Relaxed crystal structures

K2AlAsS (Pbam), relaxed in HSE06+D3:
{"group": "Pbam", "cell": {"a": 6.906, "b": 12.707, "c": 6.072}, "sites": [["Al", "4e", 0, 0, 0.2417], ["As", "4g", 0.1787, 0.115, 0], ["S", "4h", 0.8099, 0.0875, 0.5], ["K", "4g", 0.1513, 0.3634, 0], ["K", "4h", 0.8514, 0.3417, 0.5]]}

Cs2AlAsS (Pbam), relaxed in HSE06+D3:
{"group": "Pbam", "cell": {"a": 7.499, "b": 13.672, "c": 6.144}, "sites": [["Al", "4e", 0, 0, 0.2427], ["As", "4g", 0.1262, 0.122, 0], ["S", "4h", 0.8004, 0.061, 0.5], ["Cs", "4g", 0.1256, 0.3783, 0], ["Cs", "4h", 0.8392, 0.3184, 0.5]]}

Cs2AlAsS (C2/m), relaxed in HSE06+D3:
{"group": "I2/m", "cell": {"a": 13.747, "b": 6.196, "c": 7.539, "beta": 99.42}, "sites": [["Al", "4g", 0, 0.2411, 0], ["As", "4i", 0.1039, 0, 0.8581], ["S", "4i", 0.586, 0, 0.6876], ["Cs", "4i", 0.3667, 0, 0.8404], ["Cs", "4i", 0.8273, 0, 0.6294]]}

Cs2GaAsS (C2/m), relaxed in HSE06+D3:
{"group": "I2/m", "cell": {"a": 13.832, "b": 6.355, "c": 7.383, "beta": 97.01}, "sites": [["Ga", "4g", 0, 0.2401, 0], ["As", "4i", 0.101, 0, 0.8459], ["S", "4i", 0.5889, 0, 0.6834], ["Cs", "4i", 0.3654, 0, 0.8346], ["Cs", "4i", 0.8345, 0, 0.6404]]}

Cs4Mg3As2S2 (Cccm), relaxed in HSE06+D3:
{"group": "Cccm", "cell": {"a": 15.347, "b": 13.537, "c": 6.402}, "sites": [["Mg", "4a", 0, 0, 0.25], ["Mg", "8h", 0, 0.2295, 0.25], ["As", "8l", 0.0969, 0.1182, 0], ["S", "8l", 0.9202, 0.3366, 0], ["Cs", "8l", 0.8033, 0.1229, 0], ["Cs", "8l", 0.1373, 0.4046, 0]]}

Cs6Mg5As4S2 (Ibam), relaxed in HSE06+D3:
{"group": "Ibam", "cell": {"a": 15.891, "b": 19.93, "c": 6.413}, "sites": [["Mg", "4a", 0, 0, 0.25], ["Mg", "8g", 0, 0.1583, 0.25], ["Mg", "8g", 0, 0.3162, 0.25], ["As", "8j", 0.0929, 0.0789, 0], ["As", "8j", 0.9106, 0.2402, 0], ["S", "8j", 0.0796, 0.3887, 0], ["Cs", "8j", 0.8051, 0.0829, 0], ["Cs", "8j", 0.188, 0.2373, 0], ["Cs", "8j", 0.8696, 0.4377, 0]]}

Cs4Ca3As2S2 (Cccm), relaxed in HSE06+D3:
{"group": "Cccm", "cell": {"a": 15.217, "b": 14.377, "c": 7.083}, "sites": [["Ca", "4a", 0, 0, 0.25], ["Ca", "8h", 0, 0.2468, 0.25], ["As", "8l", 0.0999, 0.1247, 0], ["S", "8l", 0.9112, 0.3532, 0], ["Cs", "8l", 0.8071, 0.1283, 0], ["Cs", "8l", 0.1482, 0.4097, 0]]}

Cs4Mg3As2S2 (P2), relaxed in HSE06+D3:
{"group": "P2", "cell": {"a": 6.393, "b": 6.372, "c": 8.002, "beta": 90.35}, "sites": [["Mg", "1c", 0.5, 0, 0], ["Mg", "1a", 0, 0.4796, 0], ["Mg", "1c", 0.5, 0.489, 0], ["As", "2e", 0.2631, 0.2561, 0.1822], ["S", "2e", 0.7356, 0.7305, 0.1565], ["Cs", "2e", 0.2353, 0.7533, 0.3511], ["Cs", "2e", 0.7624, 0.2257, 0.3509]]}

Cs4Mg3As2S2 (Cccm), relaxed in HSE06+D3:
{"group": "Cccm", "cell": {"a": 16.388, "b": 14.294, "c": 6.314}, "sites": [["Mg", "4a", 0, 0, 0.25], ["Mg", "8h", 0, 0.2284, 0.25], ["S", "8l", 0.0737, 0.1011, 0], ["As", "8l", 0.9062, 0.3186, 0], ["Cs", "8l", 0.8025, 0.1143, 0], ["Cs", "8l", 0.1137, 0.4188, 0]]}

Cs4Zn3As2S2 (Cccm), relaxed in HSE06+D3:
{"group": "Cccm", "cell": {"a": 15.416, "b": 13.084, "c": 6.187}, "sites": [["Zn", "4a", 0, 0, 0.25], ["Zn", "8h", 0, 0.2179, 0.25], ["As", "8l", 0.0963, 0.1145, 0], ["S", "8l", 0.923, 0.3283, 0], ["Cs", "8l", 0.8029, 0.1206, 0], ["Cs", "8l", 0.132, 0.3996, 0]]}

Cs4Be3As2S2 (Cccm), relaxed in HSEsol:
{"group": "Cccm", "cell": {"a": 16.293, "b": 12.751, "c": 5.786}, "sites": [["Be", "4a", 0, 0, 0.25], ["Be", "8h", 0, 0.2075, 0.25], ["As", "8l", 0.0805, 0.1077, 0], ["S", "8l", 0.935, 0.3048, 0], ["Cs", "8l", 0.8074, 0.1148, 0], ["Cs", "8l", 0.1235, 0.3887, 0]]}

Cs3Be2AsS2 (C2/m), relaxed in HSEsol:
{"group": "C2/m", "cell": {"a": 19.65, "b": 5.833, "c": 10.347, "beta": 129.12}, "sites": [["Be", "8j", 0.185, 0.2505, -0.0037], ["As", "4i", 0.3052, 0, 0.1711], ["S", "4i", 0.08, 0, 0.8619], ["S", "4i", 0.3349, 0, 0.8761], ["Cs", "4i", 0.1236, 0, 0.6092], ["Cs", "4i", 0.1479, 0, 0.2416], ["Cs", "4i", 0.5169, 0, 0.2629]]}

Cs3Be2AsS2 (C2/m), relaxed in HSE06+D3:
{"group": "C2/m", "cell": {"a": 19.508, "b": 5.795, "c": 9.794, "beta": 129.75}, "sites": [["Be", "8j", 0.1873, 0.2503, 0.0059], ["As", "4i", 0.311, 0, 0.1814], ["S", "4i", 0.0814, 0, 0.8762], ["S", "4i", 0.3264, 0, 0.8493], ["Cs", "4i", 0.1142, 0, 0.5952], ["Cs", "4i", 0.1681, 0, 0.2906], ["Cs", "4i", 0.5201, 0, 0.2556]]}

Cs4Zn3As2S2 (Pccm), relaxed in HSE06+D3:
{"group": "Pccm", "cell": {"a": 15.413, "b": 6.401, "c": 6.227}, "sites": [["Zn", "2e", 0, 0, 0.25], ["Zn", "2g", 0, 0.5, 0.25], ["Zn", "2f", 0.5, 0, 0.25], ["As", "4q", 0.089, 0.2522, 0], ["S", "4q", 0.4175, 0.8077, 0], ["Cs", "4q", 0.1864, 0.7642, 0], ["Cs", "4q", 0.3508, 0.3105, 0]]}

Cs4Zn3As2S2 (C2/m), relaxed in HSE06+D3:
{"group": "C2/m", "cell": {"a": 17.096, "b": 6.19, "c": 13.18, "beta": 115.32}, "sites": [["Zn", "4g", 0, 0.2486, 0], ["Zn", "8j", 0.0117, 0.25, 0.2268], ["As", "4i", 0.1009, 0, 0.1667], ["As", "4i", 0.4144, 0, 0.0731], ["S", "4i", 0.9359, 0, 0.2966], ["S", "4i", 0.5961, 0, 0.3752], ["Cs", "4i", 0.8157, 0, 0.0222], ["Cs", "4i", 0.1484, 0, 0.4762], ["Cs", "4i", 0.7026, 0, 0.2143], ["Cs", "4i", 0.383, 0, 0.3446]]}
